Relaxed point defects in Ag2BeSnTe4 (I-4)

Each is one defect in a periodic cell, named by the atoms that it adds and removes. Nearby atoms may have rearranged, and its site needn't be the most stable one. Unless it was free, the lattice is the bulk crystal's, which may come from another functional.

One Te vacancy (Ag12Be6Sn6Te23, charge +2), relaxed in r2SCAN+rVV10:
47
Lattice="-9.4658 3.1553 -5.9835 -3.1553 9.4658 5.9835 3.1553 9.4658 -5.9835" pbc="T T T"
Ag -6.288 9.419 -9.081
Ag -6.667 16.109 -8.569
Be -2.849 12.182 -8.543
Te -8.068 7.808 -7.703
Te -7.998 13.971 -7.652
Te -4.652 11.045 -7.569
Sn -6.325 6.382 -6.114
Ag -9.416 15.711 -6.029
Ag -3.06 9.448 -5.945
Sn -6.283 12.626 -5.93
Sn 0.052 12.645 -5.907
Ag -3.121 15.785 -5.914
Te -4.892 7.995 -4.381
Te -7.777 10.889 -4.358
Te -7.742 17.167 -4.38
Te 1.427 7.974 -4.296
Te -1.416 10.908 -4.297
Te -4.827 14.345 -4.312
Ag -3.235 6.254 -3.039
Be -0.044 9.401 -2.982
Be -6.306 9.474 -3.048
Ag -9.428 12.662 -3.031
Be -6.26 15.824 -3.015
Ag -3.119 12.643 -2.946
Te -1.421 1.804 -1.659
Te -1.52 7.984 -1.673
Te -4.872 10.918 -1.678
Te -7.727 14.361 -1.681
Te -4.901 4.575 -1.571
Te -7.682 8.003 -1.624
Te -11.122 10.97 -1.634
Te -1.361 14.334 -1.646
Te -4.827 17.238 -1.645
Ag -0.406 18.665 -0.3
Ag 0.02 6.37 -0.073
Ag -6.262 12.656 -0.081
Sn -9.451 9.459 0.004
Sn -3.174 9.479 -0.013
Sn -3.133 15.73 -0.034
Te -1.7 5.007 1.606
Te -1.692 11.188 1.603
Te -8.018 11.268 1.574
Te -4.627 14.063 1.609
Te -4.63 7.81 1.674
Be -3.136 12.642 2.892
Be -3.151 6.393 2.999
Ag -6.328 9.561 2.997

One Te vacancy (Ag12Be6Sn6Te23, charge -2), loosely relaxed in r2SCAN+rVV10:
47
Lattice="-9.4658 3.1553 -5.9835 -3.1553 9.4658 5.9835 3.1553 9.4658 -5.9835" pbc="T T T"
Ag -6.188 9.317 -9.079
Ag -6.872 16.077 -8.552
Be -2.758 12.458 -8.452
Te -4.681 11.303 -7.745
Te -7.858 7.718 -7.574
Te -8.162 13.976 -7.5
Ag -3.073 9.62 -6.223
Ag -9.392 9.438 -6.091
Sn -6.328 12.594 -5.888
Ag -9.45 15.899 -5.886
Sn 0.088 12.682 -5.829
Ag -3.343 16.089 -5.85
Sn -6.548 5.891 -5.669
Te -4.699 7.953 -4.747
Te -7.532 17.29 -4.495
Te -7.721 10.768 -4.302
Te -1.457 10.896 -4.345
Te -4.842 14.35 -4.33
Te 1.429 7.986 -4.241
Be -6.181 9.093 -3.253
Ag -3.247 6.281 -3.105
Be -0.085 9.4 -2.962
Be -6.378 15.748 -3.035
Ag -3.248 12.544 -2.912
Ag -9.462 12.558 -2.936
Be -0.146 15.971 -2.912
Te -7.421 7.204 -2.384
Te -4.799 17.252 -1.782
Te -5.014 10.739 -1.694
Te -7.769 14.358 -1.665
Te -1.525 7.953 -1.636
Te -1.484 14.345 -1.629
Te -1.341 1.848 -1.539
Te -11.159 10.864 -1.535
Te -4.807 4.74 -1.358
Sn -8.922 9.332 -0.309
Ag -0.287 18.719 -0.165
Ag -6.263 12.659 -0.107
Sn -3.174 9.527 -0.004
Sn -3.204 15.822 -0.001
Te -8.148 11.495 1.618
Te -4.604 14.045 1.615
Te -1.774 5.141 1.697
Te -4.749 7.986 1.718
Te -1.684 11.205 1.674
Ag -6.415 9.875 3.028
Be -3.053 12.752 3.013

One Te vacancy (Ag12Be6Sn6Te23, charge -1, atomic moments summing to 0.7 μB), loosely relaxed in r2SCAN+rVV10:
47
Lattice="-9.4658 3.1553 -5.9835 -3.1553 9.4658 5.9835 3.1553 9.4658 -5.9835" pbc="T T T"
Ag -6.311 9.379 -8.991
Ag -6.699 16.039 -8.719
Be -2.812 12.297 -8.614
Te -4.643 11.174 -7.686
Te -8.04 13.996 -7.612
Te -7.903 7.686 -7.542
Ag -9.354 9.473 -6.061
Ag -3.125 9.488 -6.044
Ag -9.449 15.785 -5.99
Sn -6.261 12.633 -5.93
Ag -3.164 15.794 -5.923
Sn -6.651 5.877 -5.622
Te -4.872 7.955 -4.579
Te -1.452 10.908 -4.354
Te 1.438 8.001 -4.278
Te -7.718 10.882 -4.334
Te -4.848 14.372 -4.296
Te -7.747 17.175 -4.332
Be -6.204 9.343 -3.15
Ag -3.212 6.35 -3.092
Be -0.055 9.431 -3.002
Ag -9.378 12.665 -2.952
Ag -3.159 12.62 -2.944
Be -6.371 15.749 -2.939
Te -7.593 7.784 -1.895
Te -4.896 10.857 -1.676
Te -1.408 14.368 -1.655
Te -4.819 17.252 -1.709
Te -1.4 1.835 -1.632
Te -4.875 4.653 -1.61
Te -1.465 7.982 -1.649
Te -11.175 10.984 -1.643
Te -7.789 14.405 -1.534
Ag -0.38 18.711 -0.261
Sn -9.353 9.353 -0.097
Ag -6.201 12.703 -0.091
Sn -3.136 3.217 0.043
Sn -3.135 9.507 -0.013
Sn -3.162 15.79 -0.013
Te -1.748 5.067 1.589
Te -4.67 7.853 1.625
Te -8.001 11.329 1.553
Te -4.582 14.078 1.644
Te -1.677 11.206 1.654
Be -3.205 6.455 2.987
Ag -6.322 9.644 2.98
Be -3.058 12.727 2.998

One Be vacancy (Ag12Be5Sn6Te24, charge -2), loosely relaxed in r2SCAN+rVV10:
47
Lattice="-9.4658 3.1553 -5.9835 -3.1553 9.4658 5.9835 3.1553 9.4658 -5.9835" pbc="T T T"
Ag -6.307 12.617 -11.952
Ag -6.273 9.345 -9.094
Be -3.162 12.57 -8.992
Ag -6.354 15.801 -8.885
Te -4.565 11.071 -7.664
Te -8.032 7.74 -7.607
Te -8.012 14.034 -7.519
Sn -6.314 6.198 -6.008
Ag -3.031 9.368 -6.036
Ag -9.454 9.47 -5.976
Sn -6.166 12.591 -5.966
Sn -0.008 12.618 -5.989
Sn -6.403 18.951 -5.982
Ag -3.244 15.674 -5.894
Ag -9.38 15.89 -5.881
Te -4.894 8.021 -4.401
Te -7.747 10.91 -4.361
Te -7.808 4.585 -4.275
Te 1.488 8.032 -4.285
Te -1.431 10.878 -4.337
Te -7.575 17.186 -4.279
Te -4.983 14.342 -4.244
Ag -3.159 12.672 -3.077
Ag -3.178 6.308 -3.037
Be -6.327 9.445 -3.016
Be 0.033 9.472 -2.96
Be -0.043 15.789 -3.009
Ag -9.393 12.685 -2.92
Ag -3.231 18.94 -2.894
Te -1.436 1.72 -1.651
Te -4.881 10.93 -1.665
Te -11.197 10.963 -1.706
Te -7.726 14.48 -1.73
Te -4.869 17.088 -1.732
Te -4.901 4.601 -1.633
Te -7.752 8.042 -1.594
Te -1.456 8.014 -1.647
Te -1.414 14.324 -1.613
Ag -6.39 12.714 -0.087
Sn -3.182 9.48 -0.009
Sn -3.14 15.876 -0.035
Te -1.721 4.886 1.639
Te -4.658 7.762 1.632
Te -8.005 11.21 1.581
Te -1.702 11.193 1.624
Te -4.588 14.076 1.576
Be -3.162 12.646 2.955

One Be vacancy (Ag12Be5Sn6Te24, charge -1, atomic moments summing to 0.7 μB), relaxed in r2SCAN+rVV10:
47
Lattice="-9.4658 3.1553 -5.9835 -3.1553 9.4658 5.9835 3.1553 9.4658 -5.9835" pbc="T T T"
Ag -6.271 9.352 -9.038
Be -3.166 12.58 -8.98
Ag -6.355 15.801 -8.899
Te -8.023 7.736 -7.605
Te -4.562 11.087 -7.644
Te -8.022 14.045 -7.543
Ag -3.029 9.364 -6.051
Ag -9.462 3.163 -5.985
Sn -6.315 6.2 -5.986
Ag -9.451 9.479 -5.985
Sn -6.198 12.61 -5.96
Sn -6.369 18.93 -5.977
Ag -3.237 15.684 -5.911
Ag -9.403 15.867 -5.912
Te -4.883 8.028 -4.405
Te -7.755 10.918 -4.356
Te -7.815 4.578 -4.275
Te 1.51 8.032 -4.289
Te -1.437 10.876 -4.344
Te -7.604 17.142 -4.288
Te -4.981 14.397 -4.24
Ag -3.184 6.293 -3.051
Ag -3.158 12.67 -3.051
Be -6.319 9.451 -3.017
Be 0.026 9.459 -2.959
Be -0.03 15.79 -3.003
Ag -9.407 12.683 -2.906
Ag -3.228 18.944 -2.904
Te -1.438 1.719 -1.656
Te -1.459 7.998 -1.663
Te -11.19 10.947 -1.685
Te -4.881 10.937 -1.669
Te -7.736 14.49 -1.737
Te -4.851 17.088 -1.734
Te -4.894 4.606 -1.63
Te -7.739 8.028 -1.61
Te -1.43 14.331 -1.621
Ag -6.408 12.705 -0.107
Sn -3.154 3.157 0
Sn -3.166 9.476 -0.01
Sn -3.145 15.872 -0.001
Te -1.708 4.894 1.635
Te -4.651 7.769 1.63
Te -8.005 11.211 1.592
Te -1.695 11.192 1.627
Te -4.598 14.055 1.569
Be -3.162 12.642 2.967

One Sn vacancy (Ag12Be6Sn5Te24, charge -4), relaxed in r2SCAN+rVV10:
47
Lattice="-9.4658 3.1553 -5.9835 -3.1553 9.4658 5.9835 3.1553 9.4658 -5.9835" pbc="T T T"
Ag -6.307 12.611 -11.872
Be -3.151 12.447 -8.965
Ag -6.14 9.593 -8.884
Ag -6.501 15.664 -8.824
Te -7.998 7.805 -7.639
Te -4.693 11.444 -7.52
Te -7.918 13.791 -7.455
Ag -3.305 9.598 -6.093
Ag -9.341 15.643 -6.081
Sn -6.309 6.261 -6.007
Sn -0.041 12.632 -5.951
Ag -9.347 9.566 -5.855
Ag -3.279 15.622 -5.813
Te -7.492 11.019 -4.515
Te -5.154 14.169 -4.51
Te -4.894 8.029 -4.37
Te -1.549 10.93 -4.356
Te -7.733 4.594 -4.266
Te -7.757 17.207 -4.349
Te 1.402 8.07 -4.241
Be -6.49 9.45 -3.084
Ag -9.344 12.455 -3.122
Ag -3.279 12.795 -3.11
Be -6.173 15.749 -3.1
Ag -3.174 6.35 -2.955
Be -0.004 15.739 -2.983
Ag -3.151 18.916 -2.971
Be -0.029 9.66 -2.925
Te -4.874 10.868 -1.747
Te -7.745 14.345 -1.743
Te -1.418 1.726 -1.613
Te -4.886 4.589 -1.65
Te -7.747 7.915 -1.633
Te -1.426 8.044 -1.619
Te -11.189 10.922 -1.627
Te -1.428 14.285 -1.616
Te -4.922 17.262 -1.595
Ag -6.248 12.653 -0.112
Sn -9.443 9.414 -0.028
Sn -3.19 9.479 -0.006
Sn -3.111 15.851 -0.024
Te -7.94 11.185 1.543
Te -1.676 4.891 1.622
Te -4.624 7.685 1.634
Te -4.594 14.089 1.608
Te -1.69 11.179 1.661
Be -3.134 12.649 2.976

One Sn vacancy (Ag12Be6Sn5Te24, charge -3, atomic moments summing to 0.7 μB), relaxed in r2SCAN+rVV10:
47
Lattice="-9.4658 3.1553 -5.9835 -3.1553 9.4658 5.9835 3.1553 9.4658 -5.9835" pbc="T T T"
Ag -6.299 12.615 -11.889
Be -3.188 12.507 -8.968
Ag -6.171 9.531 -8.918
Ag -6.483 15.712 -8.873
Te -8.009 7.792 -7.618
Te -4.73 11.392 -7.553
Te -7.891 13.841 -7.492
Ag -3.29 9.605 -6.05
Ag -9.357 15.669 -6.05
Sn -6.282 6.269 -6.018
Sn -0.028 12.625 -5.959
Ag -9.345 9.56 -5.843
Ag -3.268 15.629 -5.826
Te -7.481 11.029 -4.534
Te -5.156 14.2 -4.514
Te -4.892 8.037 -4.361
Te -7.745 4.624 -4.293
Te 1.425 8.043 -4.274
Te -1.52 10.941 -4.318
Te -7.736 17.197 -4.349
Be -6.493 9.456 -3.078
Ag -9.339 12.439 -3.127
Ag -3.307 12.787 -3.106
Be -6.172 15.754 -3.06
Ag -3.176 6.348 -2.963
Be -0.008 15.745 -2.974
Be 0.003 9.58 -2.925
Te -4.883 10.865 -1.737
Te -7.74 14.329 -1.74
Te -1.416 1.72 -1.62
Te -4.886 4.594 -1.642
Te -7.748 7.93 -1.625
Te -1.421 8.023 -1.607
Te -11.186 10.922 -1.63
Te -1.441 14.274 -1.626
Te -4.909 17.287 -1.59
Ag -6.261 12.637 -0.092
Sn -9.443 9.433 -0.025
Sn -3.187 9.476 -0.007
Sn -3.131 15.826 -0.012
Te -1.69 4.903 1.617
Te -4.625 7.691 1.632
Te -7.974 11.199 1.578
Te -4.601 14.073 1.619
Te -1.683 11.164 1.662
Ag -6.299 9.462 2.996
Be -3.125 12.64 2.979

One interstitial Te atom (Ag12Be6Sn6Te25, charge -2), loosely relaxed in r2SCAN+rVV10:
49
Lattice="-9.4658 3.1553 -5.9835 -3.1553 9.4658 5.9835 3.1553 9.4658 -5.9835" pbc="T T T"
Te -7.446 11.839 -9.224
Be -3.142 12.473 -9.021
Ag -6.398 15.68 -8.939
Ag -6.035 9.312 -8.816
Te -7.973 7.657 -7.654
Te -4.282 11.022 -7.491
Te -8.318 14.539 -7.257
Sn -6.436 12.555 -6.365
Ag -2.853 9.179 -6.045
Ag -3.185 15.713 -5.951
Sn -6.306 6.194 -5.945
Sn -0.839 7.133 -4.905
Te -7.723 10.859 -4.481
Te -4.946 14.175 -4.502
Te -7.83 4.433 -4.368
Te -4.801 7.973 -4.391
Te -1.418 10.881 -4.366
Te -7.602 17.124 -4.374
Ag -3.237 12.545 -3.165
Ag -9.385 12.641 -3.183
Be -6.302 9.414 -3.112
Be -6.197 15.651 -3.061
Ag -3.188 6.17 -2.96
Ag -3.191 18.892 -3
Be -0.016 9.84 -2.71
Te -1.54 14.378 -1.962
Te -11.024 10.838 -1.845
Te -7.683 7.916 -1.739
Te -1.471 8.121 -1.689
Te -4.886 10.863 -1.732
Te -7.752 14.302 -1.715
Te -4.667 16.928 -1.734
Te -1.411 1.526 -1.555
Te -4.931 4.516 -1.632
Ag 0.05 6.347 -0.205
Sn -3.135 3.099 -0.052
Sn -9.401 9.383 -0.094
Ag -6.301 12.593 -0.131
Sn -3.229 9.441 0.007
Ag -0.074 18.559 -0.017
Ag -0.426 13.119 0.191
Te -1.268 16.004 0.542
Te -1.582 4.841 1.44
Te -7.969 11.138 1.536
Te -4.597 7.675 1.639
Te -1.773 11.184 1.64
Te -4.66 13.854 1.661
Be -3.044 6.175 2.827
Be -3.23 12.525 3.056

One interstitial Te atom (Ag12Be6Sn6Te25, charge -1, atomic moments summing to 0.7 μB), loosely relaxed in r2SCAN+rVV10:
49
Lattice="-9.4658 3.1553 -5.9835 -3.1553 9.4658 5.9835 3.1553 9.4658 -5.9835" pbc="T T T"
Te -7.487 11.846 -9.521
Be -3.197 12.515 -9.016
Ag -6.37 15.66 -8.977
Ag -6.206 9.369 -8.819
Te -8.01 7.651 -7.631
Te -4.415 11.073 -7.486
Te -8.191 14.355 -7.295
Ag -2.888 9.264 -6.068
Sn -6.305 12.631 -6.089
Sn -6.288 6.229 -5.953
Ag -3.141 15.783 -5.96
Sn -0.841 7.114 -4.928
Te -7.817 4.456 -4.425
Te -4.796 8.002 -4.394
Te -7.711 10.881 -4.426
Te -1.419 10.907 -4.359
Te -4.858 14.295 -4.389
Te -7.635 17.182 -4.316
Ag -9.412 12.657 -3.153
Be -6.293 9.403 -3.074
Ag -3.28 12.482 -3.106
Ag -3.234 6.153 -2.985
Be -6.253 15.697 -2.999
Ag -3.189 18.902 -3.011
Be -0.024 9.73 -2.776
Te -1.468 14.27 -1.997
Te -11.031 10.815 -1.856
Te -7.715 7.923 -1.728
Te -1.481 8.074 -1.707
Te -4.906 10.838 -1.657
Te -7.75 14.29 -1.684
Te -4.685 16.976 -1.725
Te -1.414 1.533 -1.584
Te -4.958 4.514 -1.616
Ag 0.084 6.393 -0.179
Sn -3.124 3.108 -0.068
Sn -9.409 9.397 -0.071
Ag -6.338 12.575 -0.079
Ag -0.074 18.521 -0.114
Sn -3.17 9.444 0.016
Ag -0.244 13.023 0.117
Te -1.304 15.862 0.448
Te -1.549 4.836 1.428
Te -4.564 7.704 1.648
Te -8.011 11.143 1.586
Te -1.742 11.208 1.625
Te -4.675 13.855 1.667
Be -3.031 6.153 2.799
Be -3.231 12.527 3.041

One interstitial Ag atom (Ag13Be6Sn6Te24, charge +1), loosely relaxed in r2SCAN+rVV10:
49
Lattice="-9.4658 3.1553 -5.9835 -3.1553 9.4658 5.9835 3.1553 9.4658 -5.9835" pbc="T T T"
Ag -6.288 9.488 -8.982
Ag -6.322 15.757 -8.934
Te -4.58 11.203 -7.652
Te -7.975 7.749 -7.642
Te -8.063 14.12 -7.56
Ag -9.428 3.221 -5.977
Sn -6.279 6.294 -5.991
Ag -9.426 9.414 -5.99
Ag -3.119 9.556 -5.981
Sn -6.29 12.649 -6.003
Ag -3.146 15.752 -5.961
Te -4.855 8.084 -4.414
Te -7.748 10.9 -4.391
Te -7.761 17.226 -4.374
Te -7.739 4.621 -4.327
Te 1.508 8.121 -4.312
Te -1.44 10.949 -4.312
Te -4.855 14.345 -4.324
Be -6.379 9.403 -3.09
Be -6.29 3.155 -3.038
Be 0.021 9.518 -2.99
Be -6.317 15.798 -3.027
Ag -3.158 12.651 -2.93
Ag -3.321 6.474 -2.834
Ag -9.296 12.529 -2.825
Te -4.863 10.806 -1.655
Te -4.906 17.294 -1.671
Te -1.431 1.728 -1.643
Te -4.881 4.59 -1.632
Te -7.727 7.99 -1.643
Te -1.361 7.996 -1.649
Te -11.179 10.929 -1.612
Te -7.659 14.334 -1.601
Te -1.427 14.445 -1.624
Ag -3.181 12.613 -0.067
Sn -3.142 3.173 -0.001
Sn -3.119 9.344 0.006
Sn -9.431 9.468 -0.016
Ag -6.145 12.649 0.05
Sn -3.156 15.96 0.011
Ag -0.13 12.633 0.066
Te -1.67 4.87 1.638
Te -7.977 11.214 1.598
Te -4.623 7.722 1.662
Te -1.674 11.058 1.777
Te -4.603 14.24 1.77
Be -3.078 6.35 2.924
Ag -6.302 9.5 2.988
Be -3.15 12.639 2.999

One interstitial Be atom (Ag12Be7Sn6Te24, charge +2), relaxed in r2SCAN+rVV10:
49
Lattice="-9.4658 3.1553 -5.9835 -3.1553 9.4658 5.9835 3.1553 9.4658 -5.9835" pbc="T T T"
Ag -6.271 9.5 -8.978
Ag -6.277 15.763 -8.912
Te -7.997 7.752 -7.697
Te -4.604 11.232 -7.627
Te -8.037 14.149 -7.533
Ag -9.425 3.212 -5.962
Sn -6.317 6.321 -6.004
Ag -9.418 9.408 -6.008
Sn -0.005 12.642 -5.961
Ag -3.163 15.67 -5.982
Ag -3.118 9.649 -5.925
Sn -6.29 12.659 -5.946
Te -4.82 8.062 -4.43
Te -7.74 10.863 -4.385
Te -7.723 17.257 -4.367
Te -7.74 4.624 -4.336
Te 1.504 8.172 -4.246
Te -1.495 11.048 -4.215
Te -4.796 14.291 -4.248
Be -6.295 9.421 -3.075
Be -6.316 3.164 -3.022
Be -0.007 9.589 -2.965
Be -6.293 15.785 -3.048
Ag -3.247 6.41 -2.916
Ag -9.368 12.516 -2.932
Ag -3.2 12.644 -2.546
Te -4.833 4.588 -1.684
Te -1.341 7.956 -1.711
Te -7.774 14.375 -1.71
Te -4.976 17.358 -1.669
Te -1.462 1.695 -1.616
Te -7.68 8.001 -1.638
Te -11.213 10.932 -1.633
Te -4.931 10.833 -1.534
Te -1.476 14.49 -1.495
Sn -3.205 9.208 -0.068
Sn -9.418 9.478 -0.057
Ag -6.501 12.644 -0.028
Be -2.697 12.805 -0.015
Sn -3.212 16.135 0.042
Ag -0.059 12.675 0.081
Te -4.406 13.924 1.365
Te -1.63 4.842 1.632
Te -1.791 11.078 1.565
Te -4.656 7.641 1.685
Te -8.03 11.166 1.662
Be -3.02 6.323 2.88
Ag -6.291 9.467 2.991
Be -3.151 12.571 3.055

One interstitial Be atom (Ag12Be7Sn6Te24, charge +1, atomic moments summing to 0.7 μB), relaxed in r2SCAN+rVV10:
49
Lattice="-9.4658 3.1553 -5.9835 -3.1553 9.4658 5.9835 3.1553 9.4658 -5.9835" pbc="T T T"
Ag -6.274 9.5 -8.956
Ag -6.28 15.777 -8.908
Te -8.009 7.767 -7.677
Te -4.6 11.24 -7.605
Te -8.046 14.165 -7.518
Sn -6.317 6.336 -6.006
Ag -9.443 9.433 -6.021
Sn -0.002 12.634 -5.96
Ag -3.145 15.674 -5.982
Ag -3.133 9.644 -5.889
Sn -6.301 12.67 -5.937
Te -4.843 8.064 -4.401
Te -7.763 10.875 -4.394
Te -7.739 17.262 -4.36
Te -7.741 4.634 -4.337
Te 1.58 8.203 -4.258
Te -1.464 11.023 -4.213
Te -4.803 14.304 -4.25
Be -6.311 9.456 -3.062
Be -6.323 3.174 -3.011
Ag -3.211 6.35 -3.001
Be 0.055 9.561 -2.98
Be -6.3 15.799 -3.047
Ag -9.382 12.545 -2.947
Ag -3.194 12.611 -2.568
Te -1.301 7.894 -1.824
Te -4.819 4.592 -1.688
Te -11.201 10.911 -1.654
Te -7.776 14.382 -1.701
Te -5.032 17.384 -1.682
Te -1.457 1.697 -1.625
Te -7.68 8.011 -1.626
Te -4.951 10.85 -1.531
Te -1.476 14.443 -1.507
Sn -3.189 9.146 -0.069
Sn -9.423 9.485 -0.043
Ag -12.545 12.687 -0.023
Ag -6.494 12.65 -0.034
Be -2.691 12.793 -0.013
Sn -3.206 16.16 0.031
Ag -0.068 12.675 0.117
Te -4.397 13.905 1.369
Te -1.633 4.851 1.626
Te -1.79 11.102 1.592
Te -8.038 11.192 1.658
Te -4.695 7.6 1.761
Be -3.057 6.28 2.91
Ag -6.31 9.479 3.006
Be -3.147 12.585 3.051

One interstitial Sn atom (Ag12Be6Sn7Te24, charge +2), relaxed in r2SCAN+rVV10:
49
Lattice="-9.4658 3.1553 -5.9835 -3.1553 9.4658 5.9835 3.1553 9.4658 -5.9835" pbc="T T T"
Ag -6.303 12.636 -11.941
Ag -6.253 9.558 -8.755
Te -7.932 13.999 -7.734
Te -4.512 11.219 -7.553
Te -8.116 7.747 -7.378
Ag -9.368 15.545 -6.092
Sn -6.295 12.62 -5.963
Sn -0.028 12.624 -5.995
Sn -6.226 6.269 -5.914
Ag -3.146 9.452 -5.915
Te 1.411 8.046 -4.382
Te -4.856 14.365 -4.358
Te -7.713 17.199 -4.404
Te -7.767 4.594 -4.342
Te -4.844 8.045 -4.304
Te -7.737 10.913 -4.318
Te -1.445 10.904 -4.338
Be -6.32 3.172 -3.024
Ag -9.432 6.354 -3.022
Be -6.319 9.457 -2.99
Be -0.032 9.459 -3.007
Ag -3.183 12.608 -3.028
Be -6.324 15.724 -3.009
Ag -3.186 6.323 -2.934
Ag -9.406 12.567 -2.892
Te -4.986 17.347 -1.775
Te -4.888 4.599 -1.652
Te -1.436 8.018 -1.65
Te -11.243 10.928 -1.658
Te -4.888 10.931 -1.66
Te -1.485 14.347 -1.711
Te -1.482 1.667 -1.626
Te -7.746 8.018 -1.643
Te -7.713 14.312 -1.623
Sn -3.212 9.428 -0.066
Sn -9.451 9.542 -0.082
Sn -3.32 15.91 -0.143
Ag -6.309 6.304 -0.022
Ag -6.274 12.599 0.02
Ag -0.099 6.444 0.135
Sn -1.339 14.154 1.51
Te -1.729 4.854 1.639
Te -4.628 7.736 1.615
Te -8.045 11.218 1.614
Te -4.638 14.103 1.646
Te -1.723 11.062 1.701
Be -3.158 6.318 2.926
Ag -6.313 9.506 2.898
Be -3.206 12.585 3.075

One interstitial Sn atom (Ag12Be6Sn7Te24, charge +1, atomic moments summing to 0.7 μB), relaxed in r2SCAN+rVV10:
49
Lattice="-9.4658 3.1553 -5.9835 -3.1553 9.4658 5.9835 3.1553 9.4658 -5.9835" pbc="T T T"
Ag -6.276 9.551 -8.823
Te -7.944 14.03 -7.701
Te -4.544 11.2 -7.553
Te -8.097 7.704 -7.403
Sn -6.291 12.644 -5.963
Sn -0.003 12.597 -5.986
Ag -3.159 15.755 -5.979
Sn -6.228 6.262 -5.911
Ag -3.171 9.465 -5.869
Ag -9.494 9.588 -5.9
Ag -9.422 22.016 -5.916
Te -7.789 17.21 -4.453
Te 1.378 8.023 -4.391
Te -7.758 4.574 -4.328
Te -4.849 8.028 -4.277
Te -7.724 10.922 -4.316
Te -1.429 10.895 -4.326
Te -4.879 14.385 -4.323
Be -6.315 3.143 -3.006
Ag -9.42 6.346 -3.012
Be -6.311 9.466 -2.973
Be 0.013 9.466 -3
Ag -3.171 12.618 -3.024
Be -6.362 15.818 -3.04
Ag -3.186 6.328 -2.877
Ag -9.373 12.599 -2.884
Te -5.109 17.54 -1.917
Te -1.415 14.323 -1.751
Te -11.197 10.918 -1.678
Te -1.472 1.571 -1.559
Te -4.891 4.57 -1.623
Te -7.733 8.019 -1.625
Te -1.412 8.035 -1.643
Te -4.859 10.925 -1.643
Te -7.673 14.348 -1.617
Sn -3.493 15.941 -0.253
Sn -9.456 9.518 -0.062
Ag 0.041 12.406 -0.105
Sn -3.181 9.426 -0.033
Ag -6.208 12.641 0.019
Sn -1.5 14.223 1.417
Te -1.668 4.853 1.593
Te -4.595 7.708 1.621
Te -8.039 11.256 1.563
Te -1.721 11.067 1.719
Te -4.648 14.021 1.808
Ag -6.276 9.535 2.821
Be -3.101 6.275 2.919
Be -3.235 12.509 3.141

Te in place of one Ag atom (Ag11Be6Sn6Te25, charge +1), loosely relaxed in r2SCAN+rVV10:
48
Lattice="-9.4658 3.1553 -5.9835 -3.1553 9.4658 5.9835 3.1553 9.4658 -5.9835" pbc="T T T"
Te -6.815 15.263 -9.466
Ag -6.334 9.432 -8.979
Be -3.039 12.523 -8.886
Te -8.015 7.744 -7.57
Te -4.598 11.125 -7.647
Te -8.279 13.879 -7.515
Sn -6.237 6.35 -5.956
Ag -3.167 9.45 -5.967
Sn -6.202 12.631 -5.963
Ag -9.364 9.483 -5.915
Sn 0.034 12.58 -5.949
Ag -9.469 15.885 -5.933
Te -7.533 4.321 -4.488
Te -4.823 14.438 -4.382
Te -7.712 17.27 -4.369
Te 1.419 7.995 -4.334
Te -4.821 8.053 -4.277
Te -1.485 10.897 -4.327
Te -7.685 10.958 -4.317
Be -0.145 9.32 -3.057
Ag -9.418 12.655 -2.98
Ag -3.138 12.711 -3.03
Be -6.307 15.811 -3.014
Ag -3.151 18.955 -2.962
Ag -3.227 6.238 -2.939
Be -6.229 9.543 -2.939
Be -0.087 15.924 -2.889
Te -7.719 8.096 -1.755
Te -1.404 1.713 -1.645
Te -4.899 4.555 -1.551
Te -1.477 7.923 -1.586
Te -11.137 10.955 -1.634
Te -4.784 10.997 -1.634
Te -7.704 14.36 -1.635
Te -1.443 14.374 -1.63
Te -4.872 17.245 -1.635
Ag -6.324 6.434 -0.076
Sn -9.377 9.482 -0.049
Sn -3.132 9.501 0.015
Ag -6.258 12.659 0.005
Sn -3.199 15.765 0.009
Ag -0.072 18.867 -0.024
Te -1.869 5.104 1.614
Te -4.639 7.804 1.63
Te -7.938 11.185 1.626
Te -1.66 11.209 1.65
Te -4.598 14.062 1.694
Be -3.128 12.622 2.993

Te in place of one Ag atom (Ag11Be6Sn6Te25, charge +2, atomic moments summing to 0.6 μB), loosely relaxed in r2SCAN+rVV10:
48
Lattice="-9.4658 3.1553 -5.9835 -3.1553 9.4658 5.9835 3.1553 9.4658 -5.9835" pbc="T T T"
Te -6.652 15.322 -9.526
Ag -6.344 9.413 -8.959
Be -2.998 12.477 -8.858
Te -8.033 7.74 -7.552
Te -4.579 11.098 -7.643
Te -8.178 13.948 -7.558
Sn -6.21 6.359 -5.986
Ag -3.144 9.441 -5.954
Sn -6.172 12.611 -5.959
Sn -0.019 12.622 -5.988
Ag -9.405 9.481 -5.923
Ag 3.086 9.491 -5.924
Ag -9.451 15.866 -5.943
Te -7.442 4.292 -4.483
Te -4.814 14.409 -4.354
Te 1.438 7.985 -4.324
Te -4.833 8.058 -4.286
Te -1.466 10.912 -4.339
Te -7.74 10.98 -4.341
Te -7.726 17.244 -4.341
Be -0.096 9.369 -3.075
Ag -3.173 6.302 -2.957
Be -6.31 9.523 -3.006
Ag -9.475 12.662 -2.972
Ag -3.149 12.665 -3.003
Be -6.3 15.802 -2.993
Be -0.125 15.927 -2.872
Ag -3.148 18.919 -2.946
Te -7.777 8.043 -1.742
Te -4.863 10.949 -1.654
Te -7.709 14.336 -1.655
Te -1.429 1.713 -1.633
Te -4.887 4.607 -1.606
Te -1.435 7.989 -1.594
Te -11.188 10.985 -1.602
Te -1.455 14.349 -1.622
Te -4.866 17.224 -1.613
Ag -6.354 6.391 -0.052
Sn -9.436 9.486 -0.013
Sn -3.147 9.514 -0.004
Ag -6.251 12.667 -0.008
Sn -3.19 15.748 0.029
Te -1.886 5.111 1.617
Te -4.649 7.794 1.606
Te -7.903 11.162 1.616
Te -1.676 11.222 1.628
Te -4.609 14.057 1.706
Be -3.135 12.618 3.008
